Relaxed structures from a DFT study of interstitial B in BN (F-43m)

They can include metastable forms and reference structures, such as a clean host or a free molecule. Learned potentials proposed many of the starting structures, and made any amorphous part.

A periodic cell (B129N128, charge +3), relaxed in HSE06:
257
Lattice="-7.1926 7.1926 7.1926 7.1926 -7.1926 7.1926 7.1926 7.1926 -7.1926" pbc="T T T"
B 7.195 5.392 -5.391
B 5.395 7.194 -5.387
N 4.495 4.497 -4.493
N 8.091 4.495 -4.495
N 6.292 6.293 -4.491
N 4.494 8.091 -4.491
B 3.596 3.596 -3.596
B 7.192 3.596 -3.596
B 5.391 5.389 -3.592
B 8.99 5.384 -3.596
B 3.591 7.19 -3.592
B 7.18 7.167 -3.588
B 5.368 8.979 -3.588
N 8.091 2.698 -2.698
N 6.292 4.493 -2.696
N 9.889 4.495 -2.698
N 4.493 6.292 -2.694
N 8.088 6.288 -2.694
N 6.292 8.091 -2.692
N 4.489 9.887 -2.694
B 7.195 1.801 -1.801
B 10.793 1.809 -1.794
B 5.396 3.592 -1.803
B 8.99 3.596 -1.798
B 3.592 5.391 -1.801
B 7.187 5.384 -1.794
B 5.379 7.178 -1.786
B 3.585 8.986 -1.794
B 1.797 10.789 -1.798
N 8.096 0.9 -0.898
N 11.692 0.904 -0.894
N 2.7 2.694 -0.905
N 6.295 2.694 -0.901
N 9.89 2.7 -0.898
N 4.495 4.491 -0.9
N 8.09 4.493 -0.898
N 2.692 6.294 -0.9
N 6.288 6.288 -0.894
N 4.489 8.087 -0.894
N 2.694 9.889 -0.898
N 0.901 11.689 -0.898
B 0.007 0.001 0.001
B 10.8 0.015 0.015
B 1.806 1.786 -0.026
B 5.409 1.786 -0.015
B 8.995 1.803 0.003
B 3.607 3.588 -0.026
B 7.197 3.592 -0.002
B 1.789 5.406 -0.026
B 5.393 5.387 0.001
B 8.986 5.389 0.003
B 3.588 7.192 0.001
B 7.18 7.178 0.015
B 1.793 8.996 -0.002
B 5.379 8.979 0.015
B 0.004 10.793 0.003
B 3.591 10.785 0.003
N 8.096 -0.898 0.9
N 11.692 -0.894 0.904
N -0.895 0.904 0.904
N 2.702 0.899 0.899
N 6.298 0.894 0.894
N 9.893 0.901 0.901
N 0.895 2.694 0.883
N 4.495 2.692 0.899
N 8.093 2.696 0.898
N 2.7 4.499 0.883
N 6.294 4.491 0.899
N 9.887 4.497 0.898
N 0.893 6.294 0.899
N 4.49 6.288 0.904
N 8.087 6.292 0.901
N 2.692 8.093 0.899
N 6.288 8.087 0.904
N 0.897 9.892 0.898
N 4.493 9.886 0.901
N -0.898 11.692 0.901
N 2.698 11.686 0.898
B 1.797 3.596 1.649
B 3.658 1.736 1.736
B -0.063 5.457 1.736
B 7.195 -1.801 1.801
B 10.793 -1.794 1.809
B 1.806 -0.026 1.787
B 5.409 -0.015 1.786
B 8.995 0.002 1.803
B -0.008 1.791 1.791
B 7.203 1.794 1.794
B 10.785 1.801 1.801
B 5.42 3.588 1.787
B 8.99 3.596 1.798
B 3.603 5.402 1.791
B 7.195 5.391 1.801
B 1.789 7.219 1.787
B 5.393 7.192 1.806
B -0.005 9.002 1.794
B 3.592 8.994 1.801
B -1.796 10.793 1.803
B 1.797 10.789 1.798
N 8.091 -2.698 2.698
N 2.7 -0.905 2.694
N 6.295 -0.901 2.694
N 9.89 -0.898 2.7
N 0.895 0.882 2.694
N 4.495 0.899 2.692
N 8.093 0.898 2.696
N -0.916 2.694 2.694
N 2.67 2.724 2.724
N 6.298 2.694 2.694
N 9.889 2.698 2.698
N 0.925 4.469 2.724
N 4.511 4.499 2.694
N 8.091 4.495 2.698
N -0.9 6.294 2.692
N 2.7 6.31 2.694
N 6.294 6.294 2.702
N 0.895 8.097 2.694
N 4.495 8.093 2.702
N -0.901 9.892 2.696
N 2.696 9.89 2.698
B 3.596 -3.596 3.596
B 7.192 -3.596 3.596
B 5.396 -1.803 3.592
B 8.99 -1.798 3.596
B 3.607 -0.026 3.588
B 7.197 -0.002 3.592
B 1.797 1.649 3.596
B 5.42 1.787 3.588
B 8.99 1.798 3.596
B -0.149 3.596 3.596
B 1.797 3.596 3.596
B 3.744 3.596 3.596
B 7.203 3.596 3.596
B 10.778 3.596 3.596
B -1.825 5.406 3.588
B 5.42 5.406 3.605
B 1.797 5.543 3.596
B -0.012 7.219 3.588
B 3.607 7.219 3.605
B -1.801 8.996 3.592
B 1.797 9.002 3.596
N 4.495 -4.493 4.497
N 8.091 -4.495 4.495
N 6.292 -2.696 4.493
N 9.889 -2.698 4.495
N 4.495 -0.9 4.491
N 8.09 -0.898 4.493
N 2.7 0.882 4.499
N 6.294 0.899 4.491
N 9.887 0.898 4.497
N 0.925 2.724 4.469
N 4.511 2.694 4.499
N 8.091 2.698 4.495
N -0.916 4.499 4.499
N 2.67 4.469 4.469
N 6.298 4.498 4.499
N 9.889 4.495 4.495
N -2.699 6.294 4.491
N 0.895 6.31 4.499
N 4.495 6.294 4.501
N -0.9 8.093 4.491
N 2.7 8.097 4.499
N -2.697 9.889 4.493
B 7.195 -5.391 5.392
B 5.391 -3.592 5.39
B 8.99 -3.596 5.384
B 3.592 -1.801 5.391
B 7.187 -1.794 5.384
B 1.789 -0.026 5.406
B 5.393 0.001 5.387
B 8.986 0.002 5.39
B 3.603 1.791 5.402
B 7.195 1.801 5.391
B -1.825 3.588 5.406
B 5.42 3.605 5.406
B -3.6 5.391 5.391
B -0.008 5.402 5.402
B 7.203 5.399 5.399
B -5.391 7.19 5.39
B -1.798 7.192 5.387
B 1.806 7.219 5.406
B 5.409 7.208 5.407
B -3.592 8.986 5.384
B -0.063 1.735 5.457
B 1.797 3.596 5.543
B 3.658 5.457 5.457
N 6.292 -4.491 6.293
N 4.493 -2.694 6.292
N 8.088 -2.694 6.288
N 2.692 -0.9 6.294
N 6.288 -0.894 6.288
N 0.893 0.899 6.294
N 4.49 0.904 6.289
N 8.087 0.901 6.292
N -0.9 2.692 6.294
N 2.7 2.694 6.31
N 6.294 2.702 6.294
N -2.699 4.491 6.294
N 0.895 4.499 6.31
N 4.495 4.501 6.294
N -4.493 6.292 6.292
N -0.895 6.288 6.289
N 2.702 6.294 6.294
N 6.298 6.299 6.299
N -6.29 8.091 6.293
N -2.693 8.087 6.288
B 5.395 -5.387 7.194
B 3.591 -3.592 7.19
B 7.18 -3.588 7.167
B 5.379 -1.786 7.178
B 3.588 0.001 7.192
B 7.18 0.015 7.178
B 1.789 1.787 7.219
B 5.393 1.806 7.192
B -0.012 3.588 7.219
B 3.607 3.605 7.219
B -5.391 5.389 7.19
B -1.798 5.387 7.192
B 1.806 5.406 7.219
B 5.409 5.406 7.208
B -3.585 7.178 7.178
B 0.007 7.192 7.192
N 4.494 -4.491 8.091
N 6.292 -2.692 8.091
N 4.489 -0.894 8.087
N 2.692 0.899 8.093
N 6.288 0.904 8.087
N 0.895 2.694 8.097
N 4.495 2.702 8.093
N -0.9 4.491 8.093
N 2.7 4.498 8.097
N -6.29 6.293 8.091
N -2.693 6.288 8.087
B 5.368 -3.588 8.979
B 3.585 -1.794 8.986
B 1.793 -0.002 8.996
B 5.379 0.015 8.979
B -0.005 1.794 9.002
B 3.592 1.801 8.994
B -1.801 3.592 8.996
B 1.797 3.596 9.002
B -3.592 5.384 8.986
N 4.489 -2.694 9.887
N 2.694 -0.898 9.889
N 0.897 0.898 9.892
N 4.493 0.901 9.886
N -0.901 2.696 9.892
N 2.696 2.698 9.89
N -2.697 4.493 9.889
B 1.797 -1.798 10.789
B 0.004 0.002 10.794
B 3.591 0.002 10.785
B -1.796 1.803 10.794
B 1.797 1.798 10.789
N 0.901 -0.898 11.689
N -0.898 0.901 11.692
N 2.698 0.898 11.686

A periodic cell (B129N128, charge +1), relaxed in HSE06:
257
Lattice="-7.1926 7.1926 7.1926 7.1926 -7.1926 7.1926 7.1926 7.1926 -7.1926" pbc="T T T"
N 6.287 6.291 -4.503
B 5.394 5.39 -3.601
B 8.955 5.384 -3.606
B 3.611 7.192 -3.603
B 7.176 7.193 -3.603
N 2.717 4.484 -2.701
N 6.287 4.488 -2.7
N 9.836 4.459 -2.699
N 4.501 6.291 -2.7
N 8.069 6.289 -2.701
N 2.718 8.096 -2.701
N 6.287 8.094 -2.7
B 10.787 1.799 -1.797
B 1.828 3.573 -1.799
B 5.394 3.588 -1.798
B 8.959 3.573 -1.797
B 3.611 5.387 -1.799
B 7.176 5.387 -1.797
B 1.845 7.193 -1.798
B 5.394 7.192 -1.798
B 3.611 8.998 -1.797
B 1.828 10.812 -1.797
N 8.091 0.897 -0.898
N 2.712 2.684 -0.899
N 6.289 2.689 -0.896
N 9.885 2.698 -0.9
N 0.951 4.46 -0.897
N 4.5 4.488 -0.896
N 8.071 4.484 -0.895
N 2.718 6.289 -0.895
N 6.287 6.291 -0.896
N 0.957 8.105 -0.885
N 4.501 8.094 -0.896
N 2.717 9.901 -0.895
N 0.902 11.687 -0.9
B 3.594 0 0.001
B 7.193 -0.001 0.001
B 1.8 1.795 -0.002
B 5.393 1.792 0.003
B 8.993 1.796 -0.003
B 0.012 3.588 -0.002
B 3.605 3.588 0.003
B 7.182 3.588 0.003
B 10.784 3.598 0.001
B 1.833 5.384 0.01
B 5.394 5.39 0.005
B 8.953 5.381 0.013
B 3.611 7.193 0.007
B 7.176 7.192 0.007
B 1.835 9.004 0.013
B 0.004 10.787 0.001
B 0.106 7.196 0.06
N 4.493 -0.897 0.906
N 8.095 -0.898 0.9
N 2.693 0.898 0.9
N 6.295 0.896 0.906
N 9.905 0.899 0.886
N 13.481 0.902 0.891
N 0.9 2.696 0.898
N 4.497 2.689 0.907
N 8.093 2.696 0.898
N -0.892 4.5 0.895
N 2.711 4.488 0.906
N 6.289 4.489 0.905
N 9.883 4.497 0.898
N 0.951 6.291 0.935
N 4.5 6.291 0.906
N 8.071 6.29 0.91
N 2.717 8.095 0.91
N 6.287 8.094 0.906
N 0.905 9.888 0.898
N 2.695 11.689 0.898
N 0.883 13.486 0.886
B 7.197 -1.799 1.8
B 1.767 0.001 1.775
B 5.394 0 1.803
B 9.021 -0.001 1.775
B 12.586 0 1.79
B -0.01 1.801 1.791
B 3.591 1.799 1.8
B 7.204 1.796 1.79
B 10.798 1.801 1.79
B 1.799 3.596 1.798
B 5.395 3.592 1.802
B 8.991 3.596 1.798
B 0.012 5.396 1.806
B 3.605 5.391 1.807
B 7.182 5.391 1.806
B 1.828 7.194 1.821
B 5.394 7.192 1.807
B 0.004 8.991 1.796
B 3.605 8.994 1.806
B 1.796 10.789 1.798
B -0.01 12.584 1.79
N 4.486 -2.693 2.702
N 8.097 -2.696 2.699
N 2.643 -0.901 2.661
N 6.297 -0.887 2.716
N 9.909 -0.903 2.686
N 0.878 0.903 2.686
N 4.49 0.886 2.716
N 8.144 0.901 2.661
N 11.693 0.902 2.69
N -0.904 2.703 2.691
N 2.69 2.696 2.699
N 6.301 2.693 2.702
N 9.904 2.704 2.69
N 0.9 4.496 2.698
N 4.497 4.488 2.705
N 8.093 4.496 2.698
N -0.898 6.296 2.691
N 2.712 6.293 2.711
N 6.289 6.29 2.706
N 0.902 8.091 2.697
N 4.499 8.095 2.706
N -0.902 9.882 2.69
N 2.695 9.889 2.698
N 0.883 11.681 2.69
B 3.489 0.003 3.536
B 7.299 -0.003 3.536
B 7.197 -3.594 3.596
B 5.376 -1.798 3.597
B 9.027 -1.812 3.583
B -1.799 1.803 3.592
B 1.76 1.811 3.583
B 5.411 1.798 3.597
B 9.025 1.808 3.586
B -3.587 3.605 3.593
B -0.01 3.604 3.594
B 3.591 3.594 3.596
B 7.204 3.604 3.598
B -1.799 5.4 3.594
B 1.8 5.397 3.599
B 5.393 5.391 3.603
B 0 7.193 3.596
B 3.603 7.193 3.606
B 7.185 7.192 3.606
B -1.799 8.985 3.594
B 1.795 8.988 3.599
B -3.587 10.781 3.594
B -0.01 10.78 3.593
B 3.583 10.781 3.598
N 4.274 -0.965 4.43
N 6.514 0.965 4.43
N 4.493 -4.489 4.498
N 8.095 -4.495 4.497
N 6.297 -2.679 4.508
N 8.15 -0.913 4.482
N 2.638 0.913 4.482
N -2.692 2.704 4.493
N 0.878 2.708 4.492
N 4.49 2.679 4.508
N 8.144 2.733 4.493
N -4.481 4.509 4.495
N -0.904 4.504 4.493
N 2.693 4.494 4.497
N 6.295 4.489 4.498
N -2.696 6.298 4.493
N 0.898 6.295 4.494
N 4.497 6.291 4.5
N 8.091 6.292 4.498
N -4.496 8.09 4.494
N -0.902 8.087 4.493
N 2.697 8.093 4.498
N -2.694 9.881 4.493
N 0.883 9.876 4.495
B 7.193 -5.394 5.394
B 5.394 -3.592 5.395
B 3.489 -1.859 5.398
B 7.298 -1.858 5.391
B 1.75 0 5.395
B 4.679 0 5.394
B 6.108 0 5.394
B -0.016 1.805 5.394
B 3.489 1.858 5.392
B 7.299 1.858 5.398
B -1.799 3.605 5.395
B 1.767 3.619 5.393
B 5.394 3.591 5.395
B -3.59 5.403 5.395
B -0.008 5.403 5.394
B 3.594 5.393 5.394
B 7.193 5.393 5.395
B -5.395 7.193 5.395
B -1.799 7.192 5.395
B 1.797 7.192 5.395
B 5.394 7.192 5.395
B -3.59 8.982 5.394
B -0.008 8.981 5.395
N 8.091 -6.292 6.292
N 6.295 -4.489 6.291
N 4.49 -2.679 6.281
N 2.638 -0.913 6.308
N 0.877 0.903 6.298
N -0.905 2.704 6.296
N 2.644 2.733 6.296
N 6.298 2.679 6.281
N -2.694 4.504 6.297
N 0.883 4.509 6.294
N 4.493 4.489 6.291
N -4.496 6.295 6.295
N -0.902 6.298 6.296
N 2.697 6.292 6.292
N 6.291 6.291 6.289
N -2.696 8.087 6.296
N 4.497 8.094 6.289
N 6.513 -0.964 6.359
N 4.275 0.964 6.359
B 5.393 -5.392 7.187
B 5.411 -1.798 7.192
B -1.799 1.803 7.197
B 1.762 1.808 7.203
B 5.377 1.798 7.192
B -3.587 3.604 7.196
B -0.01 3.605 7.196
B 3.583 3.604 7.191
B -5.398 5.397 7.19
B -1.799 5.4 7.196
B 1.795 5.397 7.191
B 5.394 5.391 7.187
B 3.603 7.192 7.184
B 7.185 7.193 7.184
B 3.489 -0.003 7.253
N 4.497 -4.488 8.084
N 4.49 -0.887 8.074
N 2.643 0.901 8.128
N 6.298 0.886 8.074
N -2.694 2.703 8.098
N 0.883 2.704 8.099
N 4.487 2.693 8.088
N -0.902 4.503 8.1
N 2.695 4.496 8.091
N 6.29 4.488 8.084
N 4.499 6.29 8.083
B 5.395 -3.592 8.987
B 3.591 -1.799 8.989
B 1.767 -0.001 9.014
B 5.394 0 8.986
B -0.01 1.801 9
B 3.583 1.796 8.999
B -1.8 3.6 8.995
B 1.796 3.596 8.991
B 5.392 3.592 8.987
B -3.609 5.396 8.983
B 3.605 5.391 8.983
N 4.497 -2.689 9.882
N 2.693 -0.898 9.889
N 0.883 0.899 9.904
N 4.493 0.896 9.883
N -0.902 2.705 9.898
N 2.695 2.696 9.891
N 4.499 4.489 9.884
B 1.8 -1.796 10.791
B 3.594 -0.001 10.788
B -1.799 1.801 10.795
B 1.795 1.796 10.792
N -0.902 0.901 11.693

A periodic cell (B129N128, net moment 1 μB), relaxed in r2SCAN:
257
Lattice="-7.2192 7.2192 7.2192 7.2192 -7.2192 7.2192 7.2192 7.2192 -7.2192" pbc="T T T"
N 6.309 6.314 -4.521
B 5.413 5.41 -3.616
B 8.989 5.403 -3.621
B 3.626 7.22 -3.618
B 7.204 7.219 -3.618
N 2.73 4.5 -2.711
N 6.309 4.504 -2.712
N 9.866 4.473 -2.711
N 4.518 6.315 -2.71
N 8.095 6.312 -2.715
N 2.732 8.127 -2.713
N 6.309 8.125 -2.71
B 10.826 1.809 -1.805
B 1.837 3.584 -1.803
B 5.414 3.6 -1.806
B 8.993 3.59 -1.808
B 3.626 5.407 -1.805
B 7.204 5.407 -1.806
B 1.854 7.22 -1.806
B 5.415 7.22 -1.805
B 3.626 9.032 -1.806
B 1.832 10.849 -1.806
N 8.12 0.901 -0.902
N 2.726 2.691 -0.901
N 6.311 2.698 -0.9
N 9.92 2.708 -0.905
N 0.966 4.469 -0.899
N 4.518 4.504 -0.9
N 8.097 4.499 -0.9
N 2.732 6.312 -0.898
N 6.309 6.314 -0.9
N 0.972 8.139 -0.887
N 4.518 8.125 -0.9
N 2.729 9.939 -0.9
N 0.905 11.73 -0.906
B 3.608 0 0.002
B 7.219 0.001 0.002
B 1.809 1.801 0
B 5.415 1.798 0.004
B 9.026 1.805 -0.004
B 0.012 3.605 0
B 3.621 3.599 0.005
B 7.21 3.602 0.002
B 1.844 5.401 0.013
B 5.415 5.409 0.005
B 8.985 5.409 0.006
B 3.626 7.22 0.008
B 7.204 7.22 0.007
B 1.842 9.037 0.01
B 1.799 12.635 -0.005
B 0.123 7.216 0.054
N 4.508 -0.9 0.908
N 8.124 -0.899 0.903
N 2.703 0.9 0.903
N 6.319 0.901 0.908
N 9.94 0.904 0.889
N 13.531 0.905 0.893
N 0.906 2.705 0.903
N 4.516 2.698 0.911
N 8.123 2.707 0.901
N -0.891 4.519 0.895
N 2.726 4.503 0.912
N 6.312 4.504 0.91
N 0.966 6.314 0.946
N 4.518 6.314 0.91
N 8.097 6.314 0.915
N 2.73 8.125 0.914
N 6.309 8.126 0.911
N 0.908 9.924 0.899
N 2.702 11.731 0.898
N 0.883 13.535 0.885
B 7.22 -1.801 1.811
B 1.773 -0.002 1.783
B 5.413 0.002 1.815
B 9.051 0.002 1.784
B 12.633 0.001 1.795
B -0.008 1.807 1.799
B 3.608 1.802 1.812
B 7.23 1.803 1.801
B 10.839 1.811 1.794
B 1.808 3.606 1.808
B 5.418 3.601 1.814
B 9.027 3.614 1.801
B 0.012 5.414 1.81
B 3.622 5.409 1.816
B 7.21 5.413 1.812
B 1.837 7.218 1.83
B 5.414 7.22 1.814
B 0 9.02 1.795
B 3.617 9.027 1.812
B 1.8 10.827 1.802
B -0.012 12.629 1.794
N 8.127 -2.703 2.709
N 2.645 -0.904 2.664
N 6.322 -0.889 2.723
N 9.948 -0.904 2.695
N 0.881 0.905 2.696
N 4.508 0.891 2.724
N 8.171 0.904 2.676
N 11.737 0.906 2.699
N -0.906 2.714 2.7
N 2.702 2.704 2.711
N 6.325 2.697 2.717
N 9.941 2.715 2.699
N 0.906 4.512 2.71
N 4.516 4.504 2.716
N 8.123 4.513 2.708
N -0.899 6.319 2.701
N 2.726 6.316 2.723
N 6.311 6.315 2.717
N 0.905 8.119 2.706
N 4.516 8.125 2.716
N -0.908 9.917 2.697
N 2.702 9.924 2.706
N 0.883 11.723 2.697
B 7.219 -3.6 3.613
B 5.378 -1.793 3.611
B 9.061 -1.815 3.597
B 3.518 -0.008 3.556
B 7.318 -0.002 3.563
B -1.804 1.811 3.603
B 1.773 1.811 3.604
B 5.426 1.785 3.629
B 9.057 1.815 3.599
B -3.599 3.62 3.603
B -0.008 3.616 3.607
B 3.608 3.602 3.613
B 7.23 3.614 3.611
B -1.805 5.421 3.603
B 1.809 5.414 3.614
B 5.415 5.411 3.616
B 0 7.218 3.606
B 3.617 7.219 3.62
B 7.211 7.221 3.619
B -1.807 9.017 3.603
B 1.799 9.021 3.61
B -3.602 10.821 3.606
B -0.012 10.818 3.603
B 3.591 10.824 3.612
N 4.282 -0.976 4.401
N 4.508 -4.505 4.513
N 8.125 -4.51 4.514
N 6.322 -2.684 4.527
N 8.191 -0.917 4.494
N 2.648 0.914 4.5
N 6.525 0.944 4.471
N -2.701 2.716 4.508
N 0.881 2.718 4.509
N 4.508 2.691 4.524
N 8.171 2.738 4.51
N -4.498 4.525 4.51
N -0.907 4.521 4.509
N 2.703 4.512 4.514
N 6.319 4.506 4.514
N -2.706 6.322 4.509
N 0.902 6.319 4.511
N 4.514 6.315 4.518
N 8.12 6.316 4.514
N -0.906 8.116 4.509
N 2.707 8.123 4.513
N -2.703 9.917 4.508
N 0.883 9.911 4.51
B 7.219 -5.411 5.415
B 5.413 -3.599 5.416
B 7.342 -1.859 5.418
B 3.53 -1.838 5.407
B 1.757 0 5.415
B 6.086 -0.024 5.437
B -0.015 1.813 5.415
B 3.518 1.858 5.422
B 7.319 1.852 5.416
B -1.805 3.62 5.414
B 1.773 3.632 5.417
B 5.413 3.6 5.413
B -3.604 5.424 5.413
B -0.008 5.424 5.415
B 3.608 5.412 5.414
B 7.219 5.413 5.413
B -1.806 7.219 5.413
B 1.804 7.22 5.414
B 5.413 7.22 5.415
B -3.602 9.014 5.414
B -0.008 9.015 5.412
B 4.663 -0.138 5.551
N 8.121 -6.316 6.315
N 6.32 -4.506 6.315
N 4.509 -2.698 6.299
N 2.626 -0.913 6.327
N 0.875 0.91 6.322
N -0.91 2.716 6.32
N 6.322 2.691 6.303
N 2.646 2.75 6.318
N -2.704 4.522 6.319
N 0.883 4.529 6.318
N 4.508 4.506 6.314
N -4.513 6.319 6.317
N -0.906 6.323 6.319
N 2.707 6.317 6.315
N 6.313 6.315 6.311
N -2.705 8.116 6.319
N 4.513 8.125 6.312
N 6.601 -0.967 6.382
N 4.283 1.013 6.39
B 5.415 -5.408 7.213
B 3.609 -3.602 7.212
B 5.424 -1.768 7.182
B -1.806 1.811 7.224
B 1.769 1.816 7.231
B 5.378 1.803 7.208
B -3.602 3.618 7.221
B -0.012 3.621 7.224
B 3.591 3.617 7.217
B 7.22 3.604 7.216
B -1.807 5.422 7.224
B 1.799 5.419 7.218
B 5.413 5.41 7.211
B 3.615 7.221 7.21
B 7.211 7.219 7.209
B 3.531 0.008 7.252
N 4.515 -4.503 8.113
N 2.701 -2.703 8.117
N 4.509 -0.885 8.112
N 6.322 0.888 8.099
N -2.704 2.713 8.126
N 0.883 2.717 8.13
N 4.499 2.709 8.122
N -0.908 4.522 8.13
N 2.702 4.516 8.122
N 6.312 4.504 8.112
N 4.515 6.315 8.112
N 2.647 0.906 8.161
B 5.42 -3.599 9.013
B 3.61 -1.798 9.017
B 1.774 0.003 9.043
B 5.413 -0.001 9.014
B -0.012 1.811 9.035
B 3.591 1.802 9.029
B -1.811 3.616 9.029
B 1.8 3.612 9.026
B 5.408 3.604 9.018
B -3.628 5.417 9.017
B 3.617 5.413 9.016
N 4.515 -2.698 9.917
N 2.701 -0.9 9.926
N 0.883 0.905 9.942
N 4.508 0.901 9.919
N -0.908 2.717 9.936
N 2.702 2.709 9.929
N -2.72 4.512 9.924
N 4.515 4.507 9.92
B 1.807 -1.801 10.828
B 3.607 0 10.824
B -1.807 1.811 10.836
B 1.799 1.805 10.832
N -0.906 0.906 11.737
N 2.706 0.901 11.73
B 1.804 0.001 12.633
